Relaxed structures: amorphous SiO2/HfO2 with an oxide layer of 75% B and 25% Sc

Each slab has the added oxide between SiO2 below and HfO2 above. Learned potentials melted, quenched and relaxed it. DFT then relaxed only its middle, for up to 12 steps.

A slab (B6Hf24O108Sc2Si24), relaxed in r2SCAN:
164
Lattice="10.5 0 0 0 10.5 0 0 0 29" pbc="T T F"
O 6.974 1.133 5.389
O 1.548 0.157 5.613
O 4.211 0.313 5.57
O 9.504 0.503 5.579
O 8.792 3.213 5.579
Si 8.408 1.641 5.978
O 10.424 8.464 6.107
Si 5.689 0.572 6.24
O 9.564 5.928 6.227
Si 2.854 0.858 6.285
Si 0.152 10.073 6.273
O 3.076 2.492 6.36
Si 8.686 4.574 6.524
O 7.142 5.053 6.506
O 6.045 9.573 6.734
Si 9.586 7.378 7.004
O 4.683 4.481 7.123
O 8.088 7.968 7.103
O 5.433 1.809 7.276
Si 4.251 2.934 7.422
O 8.391 1.663 7.613
Si 5.97 5.375 7.569
O 5.741 6.997 7.649
Si 6.633 8.383 7.647
O 2.651 0.529 7.896
O 0.215 10.229 7.908
O 0.504 2.255 7.951
O 9.149 4.119 8.018
Si 9.465 2.589 8.414
Si 1.196 0.878 8.53
O 10.138 7.206 8.538
O 3.826 2.789 8.962
O 6.43 4.784 9.005
O 6.766 9.087 9.089
O 5.57 0.841 9.71
O 9.126 2.439 9.989
Si 0.07 7.608 10.034
O 1.264 0.865 10.126
Si 4.629 2.07 10.182
Si 6.492 10.162 10.234
O 1.632 8.053 10.289
O 9.609 8.821 10.467
Si 6.259 4.573 10.601
O 7.906 0.193 10.798
O 5.526 3.174 10.912
O 10.305 6.388 11.07
O 3.627 1.449 11.234
O 7.738 4.417 11.206
O 5.415 5.764 11.276
Si 8.77 3.187 11.391
Si 2.127 0.962 11.508
O 5.828 9.318 11.472
Si 8.906 9.707 11.589
Si 2.296 8.347 11.765
O 10.122 3.866 11.877
O 3.683 7.559 11.973
O 2.331 9.933 12.035
B 6.586 8.576 12.306
O 1.548 2.192 12.38
O 10.012 10.374 12.517
O 8.334 2.195 12.598
Si 0.392 6.215 12.572
Si 4.805 6.545 12.564
O 7.926 8.781 12.562
O 1.532 5.028 12.707
Si 0.834 3.545 12.898
O 1.293 7.63 12.861
O 6.083 7.533 13.027
O 4.47 5.641 13.833
O 9.928 6.41 13.848
B 8.478 2.227 13.977
Si 10.204 0.076 14.131
O 1.201 0.494 14.398
O 0.275 3.397 14.383
O 9.082 1.171 14.607
O 7.872 3.233 14.676
Sc 7.437 7.622 14.914
O 9.882 9.143 14.903
Hf 0.862 7.413 15.138
O 7.16 5.407 15.158
B 8.074 4.377 15.414
O 2.381 8.677 15.417
O 7.348 9.671 15.515
O 5.561 7.434 15.567
O 4.596 10.264 15.564
O 1.544 5.669 15.668
Hf 5.155 5.512 15.775
Sc 2.164 0.323 16.063
O 2.227 2.595 16.09
Hf 0.638 4.018 16.247
O 4.426 3.606 16.306
Si 6.039 10.216 16.312
O 9.063 4.478 16.361
B 3.444 2.685 16.639
Hf 3.982 8.486 16.621
O 8.135 7.58 16.79
O 6.353 1.231 16.928
Hf 9.247 9.409 16.924
O 0.457 0.174 17.009
O 0.167 7.715 16.959
O 3.78 6.551 17.238
O 5.748 9.09 17.463
B 7.535 1.585 17.555
O 3.824 1.808 17.63
O 8.521 0.692 17.716
O 6.155 5.237 17.662
O 0.024 2.69 17.809
O 7.495 2.901 17.993
O 3.098 9.709 17.951
Hf 5.361 3.249 18.241
O 0.327 5.178 18.199
Hf 6.986 7.025 18.356
Hf 9.256 3.888 18.724
Hf 0.016 7.107 18.832
O 10 9.247 18.843
Hf 10.482 0.859 18.944
O 3.898 4.33 18.962
Hf 3.592 6.176 19.226
O 7.483 8.784 19.206
O 8.647 6.192 19.263
Hf 3.75 0.48 19.398
O 1.819 1.181 19.697
O 1.815 7.077 19.697
O 5.3 7.055 19.698
O 5.132 1.992 19.753
O 9.132 2.177 19.809
O 5.441 9.925 19.98
B 6.589 9.269 20.087
O 3.488 3.517 21.414
O 7 3.515 21.417
O 10.496 3.517 21.417
O 3.492 8.765 21.409
O 7 8.765 21.411
O 10.495 8.766 21.41
O 3.491 0.988 21.609
O 6.996 0.988 21.606
O 10.493 0.989 21.611
O 3.494 6.237 21.609
O 6.992 6.236 21.605
O 10.492 6.236 21.61
Hf 1.742 2.104 21.9
Hf 5.243 2.102 21.893
Hf 8.745 2.106 21.898
Hf 1.742 7.351 21.891
Hf 5.244 7.352 21.894
Hf 8.743 7.354 21.892
Hf 3.492 4.766 23.001
Hf 6.993 4.768 23
Hf 10.492 4.766 23.003
Hf 3.492 10.013 22.996
Hf 6.995 10.017 22.996
Hf 10.493 10.014 22.997
O 1.742 0.659 23.427
O 5.244 0.661 23.419
O 8.742 0.663 23.425
O 1.745 3.47 23.377
O 5.24 3.471 23.365
O 8.748 3.471 23.375
O 1.741 5.913 23.424
O 5.244 5.913 23.427
O 8.739 5.915 23.424
O 1.745 8.717 23.366
O 5.244 8.72 23.364
O 8.746 8.72 23.367

A slab (B6Hf24O108Sc2Si24), relaxed in r2SCAN:
164
Lattice="10.5 0 0 0 10.5 0 0 0 29" pbc="T T F"
O 3.003 5.303 5.424
O 2.218 7.992 5.458
O 0.328 6.162 5.657
O 0.389 10.054 5.694
O 3.007 0.001 5.987
O 3.948 2.685 5.978
Si 1.937 6.441 5.962
O 8.006 0.011 6.115
O 5.602 4.932 6.204
O 9.13 8.247 6.183
Si 1.809 9.397 6.22
Si 4.059 4.326 6.27
O 8.254 5.712 6.422
Si 9.542 6.713 6.535
Si 9.46 9.825 6.478
Si 3.913 1.186 6.697
O 5.473 0.71 6.853
Si 6.841 5.403 7.202
Si 6.946 0.243 7.359
O 2.064 6.485 7.587
O 3.537 4.511 7.751
O 1.465 8.93 7.782
O 6.519 6.773 8.025
O 9.767 10.467 7.968
O 3.166 1.264 8.142
O 10.076 6.903 8.062
O 6.835 9.361 8.229
O 7.665 1.368 8.31
O 7.048 4.171 8.257
Si 1.074 7.456 8.423
Si 9.141 1.09 8.984
Si 6.793 7.977 9.084
O 10.055 2.446 9.22
Si 3.383 4.182 9.279
O 2.034 3.34 9.477
Si 3.019 0.528 9.553
O 3.548 9.505 9.587
O 4.822 3.572 9.702
O 8.264 7.822 9.696
O 1.446 0.743 9.845
Si 6.393 3.992 9.797
O 3.143 5.591 10.015
O 0.763 7.797 9.954
Si 0.967 2.292 10.065
O 5.625 8.063 10.222
Si 9.676 7.572 10.437
O 9.06 0.429 10.517
O 3.882 1.32 10.675
O 6.395 5.356 10.74
O 7.074 2.852 10.763
O 9.747 6.008 10.818
Si 4.276 8.736 10.827
O 3.19 7.713 11.449
Si 3 6.117 11.515
O 1.05 2.498 11.662
O 9.608 8.588 11.67
Si 9.543 10.171 11.895
O 1.599 5.594 12.149
O 4.574 9.752 12.051
Si 4.251 0.838 12.183
Si 10.453 5.522 12.177
Si 5.86 5.429 12.303
O 0.507 0.109 12.441
Si 6.764 2.642 12.371
O 9.706 4.102 12.398
O 4.248 5.618 12.405
O 5.657 1.498 12.652
Si 1.298 1.458 12.906
O 6.122 3.991 12.96
O 2.916 1.153 13.07
O 8.506 10.384 13.146
O 8.16 2.532 13.233
O 6.663 6.511 13.18
B 8.996 3.635 13.442
O 10.026 6.464 13.373
O 0.617 2.065 14.222
B 6.767 6.87 14.516
B 8.647 10.038 14.471
O 9.142 4.075 14.738
O 9.323 8.83 14.788
O 5.983 7.921 14.887
Hf 9.79 6.198 15.263
Sc 2.639 6.544 15.346
B 0.138 8.944 15.258
O 7.658 6.229 15.359
O 0.773 7.737 15.408
O 8.28 0.362 15.482
Sc 9.641 2.129 15.471
O 4.067 5.33 15.455
O 0.669 10.149 15.571
O 1.079 5.176 15.664
B 5.758 8.743 15.972
O 4.588 9.41 16.072
B 1.218 4.185 16.631
O 0.151 3.359 16.899
O 6.699 8.881 16.989
O 6.067 3.907 17.2
O 2.968 6.76 17.235
O 2.403 4.059 17.299
O 9.373 6.307 17.3
O 2.603 1.346 17.355
O 9.533 1.306 17.41
Hf 4.315 5.116 17.419
Hf 0.872 0.156 17.522
O 6.067 0.983 17.53
Hf 7.53 5.319 17.479
O 5.921 6.464 17.466
Hf 4.143 0.035 17.718
Hf 7.94 10.431 17.746
O 9.884 9.263 17.861
O 2.277 9.388 18.038
O 8.049 3.743 18.694
Hf 6.111 2.542 18.828
Hf 9.508 7.609 18.899
Hf 2.537 2.712 18.97
Hf 9.789 2.726 18.976
O 4.321 3.693 18.971
Hf 2.739 7.687 18.96
Hf 6.126 7.836 18.95
O 4.519 8.998 18.982
O 7.806 8.969 19.2
O 7.774 6.389 19.311
O 0.862 6.938 19.347
O 0.831 1.171 19.359
O 4.32 1.239 19.411
O 7.847 1.239 19.379
O 0.874 3.757 19.425
O 4.34 6.432 19.415
O 2.597 7.63 21.043
O 6.1 7.634 21.041
O 9.603 7.631 21.04
O 2.596 2.382 21.059
O 6.093 2.383 21.055
O 9.594 2.385 21.056
O 2.6 5.101 21.242
O 6.098 5.104 21.234
O 9.598 5.103 21.24
O 2.598 10.355 21.247
O 9.6 10.357 21.244
O 6.097 10.357 21.25
Hf 0.848 0.971 21.538
Hf 4.347 0.972 21.542
Hf 7.849 0.972 21.539
Hf 0.85 6.218 21.522
Hf 4.349 6.22 21.521
Hf 7.849 6.221 21.52
Hf 2.599 3.636 22.64
Hf 6.098 3.639 22.636
Hf 9.597 3.637 22.638
Hf 2.598 8.879 22.63
Hf 6.099 8.881 22.632
Hf 9.6 8.88 22.628
O 0.844 2.337 23.013
O 4.349 2.341 23.016
O 7.846 2.343 23.012
O 0.848 7.582 22.998
O 4.352 7.587 22.994
O 7.851 7.588 22.994
O 0.848 4.78 23.056
O 4.35 4.785 23.056
O 7.845 4.786 23.054
O 0.848 10.024 23.06
O 4.345 10.028 23.065
O 7.851 10.029 23.06

A slab (B6Hf24O108Sc2Si24), relaxed in r2SCAN:
164
Lattice="10.5 0 0 0 10.5 0 0 0 28" pbc="T T F"
O 5.545 3.432 5.024
O 0.218 3.483 5.02
O 7.656 1.917 5.093
O 2.867 2.865 5.058
O 0.972 0.906 5.156
O 0.403 8.743 5.213
O 8.999 10.304 5.213
O 10.279 6.094 5.33
O 8.203 4.44 5.429
Si 1.363 2.436 5.547
Si 7.058 3.302 5.641
O 2.228 7.192 5.743
Si 0.024 10.211 5.734
Si 9.795 4.607 5.78
Si 4.264 2.882 5.904
Si 7.805 0.562 5.958
Si 0.621 7.326 5.953
O 6.435 10.212 5.954
O 4.045 9.175 6.203
O 4.459 1.349 6.433
Si 5.028 10.358 6.736
Si 3.308 7.849 6.751
O 4.31 6.599 7.041
O 1.403 2.57 7.168
O 6.815 3.069 7.212
O 4.238 3.925 7.161
O 10.083 4.404 7.392
O 0.079 10.281 7.372
O 8.265 0.832 7.503
O 0.199 7.421 7.538
O 2.075 5.135 7.573
Si 3.682 5.298 7.795
Si 1.043 3.939 7.968
O 2.537 8.238 8.14
O 5.268 10.115 8.315
Si 9.358 0.05 8.424
Si 6.576 3.111 8.839
Si 1.112 7.907 8.777
O 8.717 9.1 8.813
O 5.106 2.575 9.3
O 4.005 5.569 9.342
O 6.866 4.613 9.377
O 1.105 3.758 9.555
O 9.772 0.966 9.678
O 7.485 2.099 9.742
O 1.184 6.643 9.776
O 0.748 9.143 9.783
Si 5.257 9.565 9.85
O 8.033 6.791 10.139
O 4.332 8.234 10.061
Si 8.124 8.409 10.158
O 6.705 9.107 10.385
Si 4.289 6.667 10.504
Si 8.808 1.89 10.615
Si 7.088 5.571 10.677
O 4.83 0.319 10.762
Si 4.71 1.938 10.751
O 9.446 3.352 10.867
O 3.129 2.226 10.977
Si 0.477 3.79 11.036
O 5.688 6.252 11.151
O 9.151 8.789 11.347
Si 0.238 9.108 11.335
Si 1.506 6.536 11.351
O 3.099 6.42 11.586
O 0.711 5.207 11.812
O 5.536 2.666 11.932
O 8.601 1.125 12.036
O 1.124 2.714 12.029
O 7.538 4.774 12.01
B 2.409 2.311 12.12
O 0.992 7.881 12.092
O 0.477 10.48 12.148
Si 9.754 0.571 13.092
Hf 6.415 3.764 13.299
O 2.954 2.082 13.353
O 9.404 9.784 14.039
O 10.096 1.75 14.095
O 5.671 5.312 14.203
B 3.297 2.903 14.379
O 0.26 6.73 14.595
O 3.241 6.986 14.583
O 4.662 2.889 14.664
O 7.267 2.757 14.845
O 9.515 4.711 14.843
O 6.026 8.196 14.827
B 9.569 6.03 14.906
O 2.398 3.725 15.039
O 5.987 0.116 15.184
Sc 1.956 5.75 15.181
O 8.619 6.933 15.349
Hf 10.183 8.578 15.341
Hf 4.928 6.591 15.385
Sc 9.374 2.859 15.453
B 6.16 9.317 15.534
Hf 5.8 1.92 15.982
O 1.296 8.99 16.425
O 3.648 5.413 16.73
O 0.45 2.451 16.845
O 8.979 8.889 16.888
O 3.682 2.283 16.96
O 6.378 9.065 16.951
O 1.173 5.42 17.051
O 8.35 2.29 17.229
Hf 2.058 3.58 17.263
Hf 7.762 7.184 17.277
O 5.895 6.415 17.447
O 4.061 9.175 17.388
B 5.263 9.744 17.485
O 8.982 5.687 17.69
O 5.561 0.552 17.816
O 6.185 3.049 17.878
B 7.547 3.007 18.122
Hf 2.18 9.182 18.209
O 0.574 0.162 18.559
Hf 9.971 2.025 18.65
Hf 4.297 5.818 18.559
Hf 0.075 5.761 18.737
Hf 4.403 1.917 18.753
O 0.574 7.793 18.783
Hf 9.569 9.306 18.767
O 0.67 3.77 18.973
O 3.411 3.921 19.027
O 8.258 3.53 19.15
O 3.147 7.317 19.068
O 8.217 7.716 19.147
O 3.115 0.463 19.155
O 8.565 0.494 19.196
O 4.41 2.169 20.802
O 9.661 2.17 20.804
O 4.413 5.671 20.805
O 9.663 5.671 20.805
O 4.412 9.17 20.805
O 9.662 9.17 20.804
O 1.883 2.168 20.999
O 7.134 2.168 20.998
O 1.883 5.666 20.999
O 7.135 5.667 21
O 1.884 9.165 21
O 7.134 9.167 21
Hf 2.997 0.417 21.287
Hf 8.248 0.417 21.287
Hf 2.997 3.917 21.287
Hf 8.249 3.917 21.288
Hf 2.999 7.417 21.289
Hf 8.248 7.418 21.288
Hf 0.412 2.166 22.388
Hf 5.661 2.166 22.388
Hf 0.412 5.665 22.39
Hf 5.662 5.665 22.389
Hf 0.412 9.164 22.389
Hf 5.662 9.165 22.388
O 1.557 0.415 22.81
O 4.365 0.421 22.761
O 6.807 0.415 22.81
O 9.616 0.419 22.761
O 1.558 3.916 22.813
O 4.366 3.919 22.76
O 6.808 3.915 22.812
O 9.616 3.919 22.762
O 1.557 7.413 22.812
O 4.365 7.42 22.763
O 6.807 7.415 22.812
O 9.615 7.421 22.764

A slab (B6Hf24O108Sc2Si24), relaxed in r2SCAN:
164
Lattice="10.5 0 0 0 10.5 0 0 0 29" pbc="T T F"
O 1.528 5.65 5.463
O 10.086 7.745 5.563
O 4.692 8.739 5.604
O 2.846 0.21 5.712
O 0.362 1.265 5.739
O 2.357 2.89 5.665
O 7.409 8.107 5.651
O 3.949 4.829 6.088
Si 0.961 7.053 6.145
O 2.122 8.178 6.083
O 8.904 10.155 6.132
Si 1.901 1.433 6.226
Si 2.369 4.428 6.218
Si 8.849 8.543 6.284
Si 3.306 9.261 6.311
O 8.444 2.309 6.364
O 6.804 4.389 6.377
Si 5.981 8.136 6.415
Si 9.491 1.085 6.584
Si 5.364 5.053 6.858
O 5.612 6.641 6.898
Si 8.04 3.655 7.187
O 9.398 4.539 7.439
O 1.598 4.3 7.674
O 0.579 6.617 7.662
O 6.166 9.104 7.722
O 1.927 1.31 7.859
O 8.875 8.168 7.858
O 3.611 9.394 7.91
O 9.86 1.13 8.171
Si 0.256 5.11 8.177
O 5.057 4.369 8.289
O 7.438 3.297 8.665
Si 4.966 9.235 8.801
Si 0.757 1.27 8.976
O 5.309 0.136 9.396
Si 6.015 3.696 9.417
Si 8.665 8.162 9.496
O 0.99 10.397 9.721
O 0.23 5.147 9.757
O 4.782 8.088 9.907
O 1.078 2.463 10.043
O 2.126 8.018 10.033
O 7.753 9.419 10.038
O 5.317 2.427 10.091
O 7.922 6.844 10.145
O 10.07 8.358 10.283
O 3.513 5.878 10.545
Si 0.999 9.043 10.53
Si 5.118 0.984 10.703
O 5.818 4.682 10.719
Si 3.495 7.472 10.696
O 8.602 4.397 11.11
Si 10.171 4.912 11.248
O 3.683 0.631 11.326
Si 1.779 2.956 11.459
O 3.298 3.557 11.483
Si 4.341 4.84 11.467
Si 8.142 5.954 11.535
Si 7.511 9.973 11.524
O 6.34 0.575 11.694
O 8.908 0.388 11.851
O 9.712 6.291 11.98
O 1.475 9.58 12.03
O 0.749 4.053 12.057
O 3.539 7.833 12.247
Si 2.544 0.336 12.45
O 1.688 1.698 12.476
O 7.319 8.834 12.628
B 8.797 1.256 12.796
O 7.175 5.971 12.789
O 4.675 5.406 12.945
O 8.577 1.964 13.778
Si 5.911 6.071 13.828
Hf 2.523 8.339 13.838
O 3.174 10.252 13.784
B 6.626 8.807 13.872
O 0.762 7.407 14.083
O 5.878 7.689 14.143
O 6.729 9.868 14.702
B 0.152 8.233 14.947
O 0.795 9.545 14.88
O 0.932 1.384 15.205
O 5.978 5.272 15.213
B 0.224 0.242 15.32
O 3.341 7.298 15.277
Sc 7.566 1.017 15.439
O 9.454 0.19 15.809
B 0.717 2.644 15.765
O 6.506 2.578 15.823
O 9.7 8.021 15.86
O 1.854 3.375 15.964
O 9.993 3.052 16.22
B 2.972 6.848 16.488
Hf 6.126 4.116 16.872
O 3.664 5.772 17.135
O 1.841 7.36 17.121
O 7.815 5.386 17.363
Hf 9.246 9.215 17.376
O 7.565 0.209 17.458
O 4.211 0.16 17.592
O 4.363 8.142 17.608
O 7.484 8.162 17.551
Hf 2.533 4.094 17.65
O 0.737 10.082 17.698
Hf 9.329 4.09 17.827
O 0.683 5.003 17.807
O 4.49 3.216 17.91
Sc 2.614 9.211 17.948
Hf 5.901 9.351 18.036
O 7.404 3.085 18.25
O 2.163 2.409 18.713
O 9.704 7.75 18.761
Hf 4.057 1.496 18.984
O 9.735 2.43 18.95
Hf 0.868 6.642 19.01
Hf 7.684 6.668 18.977
Hf 0.693 1.028 19.09
Hf 7.871 1.397 19.095
Hf 4.261 6.736 19.108
O 5.927 5.472 19.343
O 5.962 0.43 19.497
O 2.615 5.278 19.511
O 9.34 5.335 19.549
O 2.481 7.881 19.473
O 5.965 8.039 19.54
O 9.373 10.477 19.499
O 2.533 0.099 19.575
O 0.716 1.267 21.175
O 4.217 1.266 21.177
O 7.719 1.268 21.177
O 0.719 6.515 21.175
O 4.218 6.516 21.172
O 7.718 6.518 21.174
O 0.722 3.99 21.371
O 4.22 3.989 21.372
O 7.72 3.991 21.37
O 0.724 9.241 21.373
O 4.22 9.239 21.372
O 7.72 9.241 21.371
Hf 2.471 5.104 21.659
Hf 5.97 5.105 21.658
Hf 9.471 5.104 21.657
Hf 2.473 10.354 21.662
Hf 5.97 10.355 21.661
Hf 9.472 10.354 21.66
Hf 0.721 2.518 22.76
Hf 4.22 2.519 22.761
Hf 7.721 2.519 22.76
Hf 0.721 7.768 22.759
Hf 4.22 7.767 22.759
Hf 7.719 7.769 22.759
O 2.468 1.226 23.132
O 5.97 1.226 23.132
O 9.471 1.222 23.132
O 2.472 6.476 23.129
O 5.968 6.475 23.129
O 9.469 6.473 23.129
O 2.471 3.667 23.189
O 5.971 3.666 23.186
O 9.47 3.664 23.182
O 2.471 8.916 23.191
O 5.97 8.916 23.187
O 9.471 8.913 23.183

A slab (B6Hf24O108Sc2Si24), relaxed in r2SCAN:
164
Lattice="10.5 0 0 0 10.5 0 0 0 29" pbc="T T F"
O 2.196 9.582 5.339
O 3.457 1.497 5.478
O 4.907 9.695 5.497
O 2.229 6.995 5.623
O 3.56 4.339 5.721
O 10.252 8.343 5.854
Si 3.481 10.419 5.909
Si 1.383 8.343 6.057
O 7.583 8.795 6.109
Si 3.714 2.834 6.408
Si 2.72 5.62 6.387
O 10.402 2.577 6.618
Si 6.082 9.27 6.574
O 9.355 0.16 6.694
O 1.267 4.969 6.708
Si 9.071 9.065 6.765
O 5.261 2.635 6.928
O 6.335 0.138 7.389
Si 0.986 3.529 7.382
O 5.471 8.047 7.437
Si 9.438 1.567 7.474
O 2.467 2.821 7.505
O 3.37 10.364 7.549
O 7.912 2.169 7.627
O 3.667 6.087 7.634
Si 6.341 1.71 7.744
O 1.453 8.596 7.663
Si 4.519 7.212 8.446
O 9.073 8.654 8.353
Si 2.511 9.425 8.567
O 0.241 3.894 8.756
O 10.253 1.353 8.868
O 9.43 6.233 9.094
O 3.45 8.221 9.157
O 5.729 1.814 9.29
O 5.469 6.607 9.618
Si 9.206 7.734 9.636
O 1.75 10.422 9.557
Si 0.064 5.132 9.747
Si 0.789 1.122 10.075
O 1.711 5.157 10.123
O 7.794 7.768 10.434
O 1.573 2.461 10.494
O 0.021 8.142 10.481
Si 4.858 1.968 10.661
O 3.946 3.35 10.655
Si 6.583 6.735 10.796
Si 2.368 3.815 10.901
O 3.846 0.725 11.026
O 9.833 4.701 11.119
O 7.223 5.263 11.052
O 10.496 0.688 11.404
O 2.157 9.15 11.777
O 5.964 1.901 11.868
Si 8.454 4.692 11.939
Si 0.784 8.289 11.916
Si 3.42 10.106 12.137
O 5.99 7.22 12.218
O 4.751 9.215 12.291
O 8.181 3.166 12.368
O 2.122 4.24 12.44
O 1.157 6.821 12.421
O 8.271 0.581 12.732
Si 9.856 0.154 12.778
Si 7.293 1.891 12.76
O 10.159 9.055 12.83
B 5.391 8.214 12.938
Si 2.016 5.681 13.222
O 8.668 5.553 13.299
O 2.988 0.314 13.532
O 3.524 6.161 13.466
O 0.104 0.685 14.106
O 6.832 2.045 14.347
O 5.479 8.155 14.312
B 8.057 5.225 14.478
O 6.683 5.189 14.592
O 1.109 5.456 14.551
B 0.738 1.599 14.9
Sc 4.835 6.184 14.905
O 0.356 2.856 14.955
Si 2.792 10.407 15.094
B 7.42 1.231 15.365
O 2.019 8.998 15.356
O 7.248 10.408 15.407
O 8.732 4.771 15.582
O 1.828 1.139 15.723
O 4.24 10.35 15.777
Sc 6.625 3.744 16.05
Hf 0.292 4.524 16.016
O 3.07 6.263 16.138
Hf 5.85 9.217 16.13
O 4.671 4.489 16.18
O 8.004 2.001 16.305
O 5.699 7.195 16.671
O 2.298 4.041 16.836
B 3.424 4.997 16.788
Hf 1.772 7.689 16.794
O 0.144 6.433 17.038
O 0.061 2.83 17.679
O 7.61 8.801 17.781
O 7.275 3.856 17.899
O 0.37 8.83 17.921
Hf 2.002 2.373 18.047
O 5.245 9.55 18.049
O 3.664 5.44 18.205
Hf 9.188 7.628 18.168
O 3.187 8.135 18.163
Hf 8.669 2.229 18.299
O 4.256 2.398 18.419
Hf 4.934 7.15 18.463
O 6.679 1.363 18.596
O 2.017 0.501 18.924
O 8.503 6.094 19.08
O 9.086 0.469 19.156
B 5.413 1.815 19.218
Hf 6.91 9.965 19.38
Hf 3.62 9.76 19.547
Hf 0.305 9.865 19.646
Hf 4.016 4.13 19.654
Hf 7.364 4.698 19.701
O 5.554 5.652 19.727
O 2.17 3.281 19.809
O 5.079 0.65 20.003
O 8.74 3.195 20.041
O 9.217 8.505 19.991
O 5.696 3.032 20.11
O 5.436 8.415 20.087
O 1.952 8.738 20.202
O 0.247 4.425 21.744
O 3.746 4.423 21.745
O 7.249 4.425 21.744
O 0.247 9.673 21.726
O 3.744 9.672 21.726
O 7.246 9.672 21.728
O 0.249 1.902 21.935
O 3.751 1.899 21.934
O 7.25 1.901 21.936
O 0.247 7.146 21.927
O 3.749 7.147 21.929
O 7.248 7.146 21.928
Hf 2 3.016 22.23
Hf 5.5 3.015 22.231
Hf 8.999 3.017 22.23
Hf 1.998 8.264 22.211
Hf 5.499 8.264 22.21
Hf 8.999 8.262 22.211
Hf 0.249 0.427 23.314
Hf 3.749 0.425 23.314
Hf 7.25 0.427 23.315
Hf 0.248 5.683 23.324
Hf 3.748 5.684 23.325
Hf 7.248 5.683 23.325
O 1.996 4.391 23.699
O 5.498 4.392 23.699
O 8.997 4.391 23.7
O 1.997 6.833 23.744
O 5.498 6.833 23.746
O 8.998 6.832 23.746
O 2 9.638 23.679
O 5.497 9.638 23.677
O 9.001 9.636 23.679
O 2 1.577 23.75
O 5.501 1.576 23.753
O 8.999 1.575 23.752

A slab (B6Hf24O108Sc2Si24), relaxed in r2SCAN:
164
Lattice="10.5 0 0 0 10.5 0 0 0 29" pbc="T T F"
O 2.8 1.732 5.433
O 3.78 4.45 5.527
O 2.109 9.531 5.666
O 5.702 6.305 5.782
O 2.849 6.98 5.858
Si 3.501 2.99 6.216
Si 4.111 5.93 6.177
O 8.087 7.658 6.252
Si 2.239 0.499 6.364
Si 1.842 8.138 6.507
O 0.204 7.961 6.564
O 4.866 2.257 6.706
O 8.111 5.045 6.654
Si 7.133 6.383 6.654
O 0.777 1.049 6.791
O 9.102 10.183 6.769
Si 9.228 8.556 7.021
O 8.94 2.442 7.079
Si 9.775 1.052 7.378
O 2.535 3.349 7.48
O 3.264 0.193 7.645
Si 8.142 3.76 7.679
O 4.159 5.885 7.801
O 6.579 3.515 7.957
O 2.259 8.384 8.076
Si 5.511 2.351 8.18
O 6.653 6.576 8.196
O 4.837 8.443 8.21
Si 3.508 9.333 8.539
Si 5.133 6.892 8.644
O 8.918 8.432 8.612
O 6.283 1.079 8.826
O 9.939 0.973 8.998
Si 2.794 3.078 9.049
O 4.367 2.756 9.249
O 8.663 4.085 9.19
O 1.974 1.758 9.428
O 2.255 4.26 9.973
Si 0.606 1.229 10.064
Si 9.303 7.892 10.093
O 3.467 9.663 10.096
O 4.945 6.541 10.205
O 8.393 6.582 10.315
Si 6.738 0.987 10.383
O 0.357 7.564 10.352
Si 8.266 4.992 10.516
O 1.012 10.398 10.833
O 10.398 2.314 10.95
O 6.713 4.731 10.965
O 6.554 10.072 11.025
O 8.891 9.099 11.093
O 7.363 2.063 11.357
Si 5.339 5.512 11.429
Si 2.453 9.867 11.356
Si 2.469 4.645 11.548
O 9.413 4.617 11.603
O 4.085 4.494 11.742
O 2.049 6.146 11.746
Si 1.024 7.375 11.86
Si 10.337 3.391 12.11
Si 7.738 9.514 12.114
O 2.097 8.553 12.158
O 3.171 0.447 12.298
O 1.381 3.785 12.45
O 5.562 6.325 12.779
O 10.368 7.281 12.929
O 7.149 8.343 12.949
O 8.157 0.288 13.014
Si 7.99 1.901 13.047
O 9.439 2.628 13.227
B 3.608 0.338 13.599
Si 6.653 7.008 13.77
O 7.01 2.511 14.124
O 7.859 6.046 14.1
O 3.778 1.6 14.169
O 3.888 9.676 14.208
Sc 9.762 6.593 14.672
O 5.901 7.658 15.041
B 4.395 1.712 15.353
O 1.082 6.337 15.401
O 3.047 4.546 15.582
B 4.326 4.271 15.753
O 4.825 2.912 15.88
Sc 7.099 3.461 15.931
Hf 4.844 9.007 15.875
O 5.412 5.085 15.966
O 4.732 0.631 16.105
O 9.19 4.956 16.107
O 9.193 7.823 16.18
O 8.709 10.209 16.217
O 9.194 2.639 16.42
B 9.836 3.815 16.525
B 9.413 9.103 16.562
Hf 1.829 5.594 16.95
O 3.788 7.952 17.208
O 0.513 3.992 17.272
O 6.084 9.61 17.446
O 7.015 1.991 17.538
O 10.38 9.415 17.574
O 7.158 4.671 17.696
O 7.065 7.21 17.726
Hf 9.258 0.881 17.803
Hf 8.786 6.184 17.921
O 3.631 5.007 17.968
Hf 5.439 5.986 17.96
Hf 5.326 0.972 18.067
O 0.291 6.628 18.052
O 0.694 1.426 18.211
O 3.274 1.575 18.193
B 2 1.15 18.904
Hf 7.017 8.739 19.131
Hf 0.275 8.298 19.219
Hf 3.625 8.663 19.224
O 8.973 2.385 19.274
Hf 0.318 3.3 19.315
Hf 7.217 3.405 19.252
Hf 3.572 3.473 19.308
O 8.448 10.288 19.346
O 5.266 7.54 19.433
O 8.848 7.675 19.387
O 2.062 10.28 19.447
O 5.394 2.441 19.466
O 1.799 4.694 19.64
O 8.927 4.905 19.569
O 2.092 7.593 19.583
O 5.504 4.892 19.667
O 5.277 10.182 19.672
O 1.949 2.208 19.94
O 0.128 3.768 21.309
O 3.629 3.767 21.305
O 7.129 3.766 21.307
O 0.128 9.018 21.305
O 3.629 9.016 21.306
O 7.128 9.017 21.307
O 0.129 1.044 21.503
O 3.629 1.043 21.502
O 7.129 1.044 21.503
O 0.13 6.296 21.499
O 3.629 6.294 21.503
O 7.13 6.293 21.503
Hf 1.878 5.182 21.791
Hf 5.379 5.181 21.791
Hf 8.88 5.181 21.79
Hf 1.878 10.431 21.788
Hf 5.379 10.431 21.79
Hf 8.878 10.432 21.79
Hf 0.129 2.517 22.891
Hf 3.629 2.517 22.889
Hf 7.129 2.518 22.891
Hf 0.129 7.766 22.889
Hf 3.63 7.767 22.89
Hf 7.131 7.766 22.89
O 1.878 1.371 23.313
O 5.379 1.371 23.315
O 8.88 1.373 23.315
O 1.882 3.812 23.263
O 5.375 3.812 23.264
O 8.876 3.813 23.265
O 1.878 6.621 23.315
O 5.38 6.621 23.315
O 8.882 6.621 23.315
O 1.877 9.062 23.261
O 5.378 9.061 23.263
O 8.878 9.062 23.263
